Relaxed structures from a DFT study of Mg on Hf's site next to interstitial H in HfZrO4 (Pc); polar orthorhombic phase, Hf and Zr in alternate (001) planes

They can include metastable forms, forms that only their symmetry keeps from distorting, and reference structures, such as a clean host or a free molecule. Many lattices were held, and may come from another functional. Learned potentials proposed many of the starting structures, and made any amorphous part.

A supercell with the defect (1 H, 15 Hf, 1 Mg, 64 O and 16 Zr atoms, charge -1), relaxed in r2SCAN:
97
Lattice="10.5309 0 -0.0159 -0.0154 5.0511 10.1562 5.2654 -10.1022 -0.008" pbc="T T T"
Hf 13.336 -6.218 -0.013
Hf 5.453 -3.881 -0.006
Hf 10.695 -3.895 -0.007
Hf 8.089 -1.18 -0.011
O 6.686 -5.257 1.231
O 11.947 -5.242 1.25
O 9.305 -4.887 1.242
O 1.411 -0.214 1.239
O 6.684 -0.195 1.245
O 4.051 -4.85 1.256
O 4.049 0.181 1.255
O 9.319 0.191 1.251
O 5.953 -7.957 1.844
O 11.209 -7.945 1.807
O 8.574 -7.239 1.784
O 13.845 -7.21 1.804
O 5.947 -2.887 1.805
O 11.192 -2.899 1.821
O 3.3 -2.155 1.83
O 8.574 -2.163 1.824
Zr 2.477 1.142 2.45
Zr 5.12 -6.21 2.53
Zr 12.988 -3.876 2.518
Zr 5.108 -1.204 2.538
Zr 10.356 -1.191 2.539
Zr 7.728 1.187 2.516
Zr 10.323 -6.249 2.586
Zr 7.748 -3.912 2.559
O 6.429 -5.166 3.747
O 11.767 -5.256 3.806
O 3.835 -4.868 3.811
O 9.171 -4.795 3.793
O 6.475 -0.182 3.804
O 1.213 -0.142 3.805
O 3.816 0.205 3.813
O 9.105 0.198 3.811
O 12.423 -2.857 4.344
O 7.247 -7.885 4.433
O 12.474 -7.919 4.357
O 9.811 -7.264 4.36
O 15.128 -7.229 4.364
O 7.174 -2.845 4.371
O 4.537 -2.182 4.368
O 9.822 -2.149 4.394
H 2.789 1.823 4.804
Hf 13.335 -6.214 5.056
Hf 5.449 -3.9 5.067
Hf 10.672 -3.902 5.052
Hf 2.796 -1.188 5.073
Hf 8.058 -1.174 5.074
Hf 5.453 1.197 5.068
Hf 10.659 1.156 5.087
Mg 8.122 -6.094 5.175
O 6.643 -5.222 6.323
O 11.937 -5.242 6.312
O 14.555 -4.844 6.313
O 6.685 -0.183 6.334
O 11.944 -0.181 6.308
O 4.044 0.209 6.322
O 9.307 0.194 6.331
O 9.319 -4.812 6.363
O 5.942 -2.869 6.896
O 11.219 -2.883 6.888
O 3.303 -2.151 6.899
O 8.564 -2.148 6.904
O 11.184 2.137 6.912
O 5.959 2.169 6.89
O 8.584 2.896 6.881
O 3.313 2.884 7.007
Zr 10.327 -6.229 7.584
Zr 15.655 -6.218 7.564
Zr 7.726 -3.899 7.576
Zr 12.988 -3.876 7.594
Zr 5.097 -1.172 7.603
Zr 10.366 -1.194 7.602
Zr 2.465 1.202 7.636
Zr 7.732 1.195 7.609
O 6.49 -5.252 8.884
O 11.755 -5.244 8.872
O 9.115 -4.858 8.897
O 14.393 -4.859 8.872
O 6.487 -0.192 8.878
O 11.743 -0.206 8.887
O 3.854 0.192 8.896
O 9.117 0.191 8.88
O 12.439 -2.87 9.442
O 9.805 -2.195 9.427
O 7.177 2.181 9.443
O 9.808 2.863 9.445
O 7.164 -2.882 9.46
O 4.537 -2.183 9.452
O 1.902 2.162 9.49
O 4.554 2.873 9.483
Hf 5.424 -3.881 10.138
Hf 10.701 -3.885 10.136
Hf 8.065 -1.182 10.128
Hf 2.805 3.859 10.136

A supercell with the defect (1 H, 15 Hf, 1 Mg, 64 O and 16 Zr atoms, charge -1), relaxed in HSE06:
97
Lattice="10.5309 0 -0.0159 -0.0154 5.0511 10.1562 5.2654 -10.1022 -0.008" pbc="T T T"
Hf 5.438 -8.926 -0.008
Hf 10.716 -8.93 -0.008
Hf 13.334 -6.222 -0.006
Hf 5.452 -3.875 0.005
Hf 10.694 -3.889 0.002
Hf 8.09 -1.184 0
O 6.698 -5.245 1.237
O 9.316 -4.898 1.25
O 1.424 -0.202 1.244
O 11.962 -5.226 1.253
O 4.062 -4.861 1.261
O 6.697 -0.182 1.252
O 4.059 0.172 1.265
O 9.331 0.179 1.26
O 5.966 -7.94 1.831
O 11.223 -7.928 1.794
O 8.586 -7.256 1.771
O 13.857 -7.226 1.789
O 5.958 -2.869 1.792
O 11.203 -2.883 1.809
O 3.311 -2.172 1.818
O 8.585 -2.179 1.811
Zr 5.113 -6.209 2.537
Zr 12.984 -3.874 2.529
Zr 5.101 -1.208 2.548
Zr 2.475 1.141 2.457
Zr 7.725 1.189 2.526
Zr 10.318 -6.252 2.595
Zr 7.745 -3.909 2.568
Zr 10.353 -1.194 2.55
O 6.403 -5.142 3.74
O 11.749 -5.246 3.809
O 3.815 -4.883 3.813
O 9.157 -4.808 3.799
O 6.458 -0.171 3.806
O 1.192 -0.132 3.806
O 3.796 0.187 3.815
O 9.088 0.185 3.815
O 12.47 -7.91 4.342
O 9.812 -7.286 4.337
O 15.123 -7.24 4.347
O 12.414 -2.847 4.33
O 7.247 -7.885 4.418
O 7.167 -2.834 4.357
O 4.527 -2.195 4.352
O 9.812 -2.161 4.378
H 2.787 1.828 4.792
Hf 13.333 -6.219 5.065
Hf 5.448 -3.892 5.079
Hf 10.668 -3.899 5.06
Hf 2.794 -1.194 5.085
Hf 8.058 -1.18 5.085
Hf 5.457 1.199 5.079
Hf 10.658 1.16 5.098
Mg 8.129 -6.098 5.194
O 6.651 -5.205 6.333
O 11.949 -5.23 6.319
O 14.566 -4.855 6.32
O 6.701 -0.17 6.342
O 11.959 -0.167 6.313
O 4.061 0.194 6.328
O 9.322 0.183 6.34
O 9.335 -4.819 6.38
O 11.232 -2.865 6.874
O 5.956 -2.849 6.884
O 3.317 -2.168 6.887
O 8.578 -2.163 6.892
O 0.669 2.157 6.915
O 5.975 2.185 6.877
O 8.599 2.88 6.868
O 3.334 2.865 6.998
Zr 10.329 -6.232 7.598
Zr 15.652 -6.217 7.572
Zr 7.724 -3.896 7.588
Zr 12.984 -3.873 7.603
Zr 5.094 -1.173 7.613
Zr 10.363 -1.198 7.613
Zr 2.464 1.209 7.644
Zr 7.732 1.199 7.62
O 6.475 -5.239 8.887
O 11.741 -5.229 8.876
O 9.1 -4.871 8.904
O 14.378 -4.868 8.876
O 6.472 -0.178 8.881
O 11.727 -0.193 8.889
O 3.838 0.181 8.898
O 9.102 0.178 8.884
O 7.155 -2.87 9.445
O 12.429 -2.857 9.425
O 4.529 -2.192 9.437
O 9.796 -2.205 9.413
O 7.169 2.194 9.427
O 9.8 2.853 9.429
O 1.893 2.174 9.473
O 4.547 2.864 9.472
Hf 8.063 -1.186 10.139
Hf 2.804 3.854 10.146

A supercell with the defect (1 H, 15 Hf, 1 Mg, 64 O and 16 Zr atoms, charge -1), relaxed in PBEsol:
97
Lattice="10.5309 0 -0.0159 -0.0154 5.0511 10.1562 5.2654 -10.1022 -0.008" pbc="T T T"
Hf 13.337 -6.218 -0.014
Hf 5.453 -3.88 -0.006
Hf 10.695 -3.894 -0.008
Hf 8.088 -1.18 -0.011
O 6.685 -5.257 1.239
O 9.304 -4.888 1.249
O 1.407 -0.216 1.245
O 11.946 -5.242 1.257
O 4.05 -4.851 1.264
O 6.683 -0.194 1.253
O 4.049 0.18 1.263
O 9.317 0.19 1.26
O 5.956 -7.952 1.84
O 11.214 -7.941 1.803
O 8.579 -7.244 1.779
O 13.85 -7.214 1.801
O 5.951 -2.882 1.802
O 11.195 -2.896 1.818
O 3.304 -2.159 1.828
O 8.576 -2.168 1.82
Zr 2.472 1.139 2.446
Zr 5.116 -6.208 2.529
Zr 12.985 -3.877 2.518
Zr 5.105 -1.202 2.537
Zr 10.351 -1.191 2.538
Zr 7.726 1.186 2.516
Zr 10.32 -6.248 2.582
Zr 7.743 -3.914 2.558
O 11.764 -5.258 3.81
O 6.423 -5.164 3.75
O 3.832 -4.867 3.815
O 9.171 -4.794 3.794
O 6.473 -0.183 3.808
O 1.21 -0.147 3.807
O 3.811 0.207 3.818
O 9.102 0.198 3.814
O 9.809 -7.268 4.35
O 12.423 -2.861 4.339
O 7.249 -7.896 4.422
O 12.475 -7.921 4.351
O 15.129 -7.228 4.358
O 7.174 -2.848 4.365
O 4.536 -2.179 4.361
O 9.821 -2.147 4.388
H 2.821 1.812 4.773
Hf 13.336 -6.215 5.056
Hf 5.446 -3.896 5.068
Hf 10.673 -3.903 5.051
Hf 2.795 -1.188 5.071
Hf 8.059 -1.175 5.074
Hf 5.456 1.197 5.068
Hf 10.661 1.155 5.086
Mg 8.116 -6.095 5.174
O 6.638 -5.218 6.335
O 11.936 -5.241 6.319
O 14.554 -4.844 6.322
O 6.685 -0.181 6.343
O 11.943 -0.181 6.315
O 4.044 0.209 6.33
O 9.308 0.194 6.338
O 9.32 -4.808 6.375
O 5.948 -2.861 6.892
O 11.224 -2.877 6.884
O 3.309 -2.155 6.895
O 8.569 -2.15 6.902
O 11.19 2.143 6.907
O 5.964 2.174 6.886
O 8.589 2.892 6.878
O 3.32 2.879 7.013
Zr 10.324 -6.226 7.587
Zr 15.65 -6.216 7.566
Zr 7.722 -3.897 7.58
Zr 12.985 -3.876 7.593
Zr 5.094 -1.169 7.603
Zr 10.363 -1.192 7.6
Zr 2.461 1.199 7.634
Zr 7.729 1.194 7.608
O 6.487 -5.251 8.888
O 11.753 -5.243 8.877
O 9.112 -4.857 8.903
O 14.389 -4.858 8.876
O 6.484 -0.192 8.882
O 11.74 -0.206 8.89
O 3.851 0.193 8.9
O 9.115 0.192 8.883
O 12.439 -2.871 9.435
O 4.536 -2.18 9.445
O 9.805 -2.192 9.421
O 7.177 2.179 9.437
O 9.808 2.866 9.439
O 7.163 -2.884 9.455
O 1.901 2.159 9.484
O 4.556 2.877 9.481
Hf 5.423 -3.881 10.138
Hf 10.702 -3.884 10.136
Hf 8.066 -1.182 10.127
Hf 2.805 3.857 10.136

A supercell with the defect (1 H, 15 Hf, 1 Mg, 64 O and 16 Zr atoms, charge -1), relaxed in RPBE:
97
Lattice="10.5309 0 -0.0159 -0.0154 5.0511 10.1562 5.2654 -10.1022 -0.008" pbc="T T T"
Hf 10.694 -3.898 -0.017
O 6.671 -5.271 1.228
O 11.928 -5.261 1.249
O 9.29 -4.876 1.237
O 1.393 -0.23 1.236
O 6.669 -0.211 1.241
O 4.036 0.19 1.248
O 9.303 0.202 1.247
O 4.036 -4.839 1.253
O 11.197 -7.959 1.827
O 8.563 -7.228 1.802
O 13.837 -7.198 1.827
O 5.936 -2.902 1.827
O 11.181 -2.913 1.842
O 8.564 -2.152 1.844
O 5.94 -7.968 1.862
O 3.289 -2.144 1.852
Zr 2.471 1.14 2.437
Zr 5.122 -6.205 2.522
Zr 7.747 -3.917 2.545
Zr 12.984 -3.883 2.505
Zr 5.105 -1.202 2.527
Zr 10.354 -1.189 2.529
Zr 7.725 1.183 2.503
Zr 10.32 -6.246 2.575
O 11.781 -5.272 3.796
O 6.459 -5.198 3.751
O 3.854 -4.85 3.801
O 9.182 -4.779 3.778
O 1.227 -0.155 3.797
O 6.486 -0.196 3.794
O 3.828 0.227 3.803
O 9.117 0.214 3.799
O 9.82 -7.232 4.38
O 15.144 -7.207 4.381
O 7.194 -2.869 4.384
O 12.444 -2.88 4.358
O 4.559 -2.158 4.385
O 9.843 -2.125 4.411
O 7.225 2.163 4.379
O 1.993 2.21 4.45
H 2.8 1.791 4.803
Hf 13.338 -6.213 5.045
Hf 10.674 -3.903 5.041
Mg 8.107 -6.09 5.145
Hf 5.453 -3.903 5.055
Hf 2.796 -1.186 5.062
Hf 8.056 -1.172 5.063
Hf 5.45 1.203 5.054
Hf 10.659 1.155 5.076
O 11.921 -5.254 6.307
O 6.63 -5.239 6.319
O 9.299 -4.803 6.349
O 14.542 -4.83 6.309
O 6.665 -0.195 6.329
O 11.927 -0.194 6.305
O 4.024 0.228 6.318
O 9.288 0.209 6.325
O 5.931 -2.882 6.915
O 11.207 -2.896 6.909
O 3.291 -2.138 6.918
O 8.551 -2.136 6.924
O 11.172 2.125 6.931
O 5.944 2.158 6.909
O 8.571 2.909 6.902
O 3.294 2.901 7.033
Zr 10.321 -6.222 7.568
Zr 15.652 -6.214 7.553
Zr 7.722 -3.903 7.565
Zr 12.985 -3.88 7.582
Zr 5.092 -1.167 7.588
Zr 10.361 -1.189 7.588
Zr 2.461 1.2 7.628
Zr 7.725 1.192 7.597
O 6.502 -5.268 8.874
O 11.766 -5.262 8.86
O 9.127 -4.841 8.884
O 14.404 -4.845 8.86
O 6.497 -0.21 8.868
O 11.754 -0.223 8.877
O 3.865 0.206 8.887
O 9.127 0.205 8.868
O 9.825 -2.174 9.441
O 7.184 -2.906 9.476
O 12.461 -2.895 9.46
O 4.556 -2.162 9.464
O 1.922 2.135 9.512
O 7.197 2.157 9.458
O 4.576 2.896 9.499
O 9.829 2.884 9.46
Hf 5.423 -3.883 10.128
Hf 10.702 -3.888 10.125
Hf 8.066 -1.183 10.115
Hf 13.322 -1.168 10.134
Hf 5.437 1.168 10.14
Hf 2.807 3.859 10.125
Hf 8.074 3.871 10.134
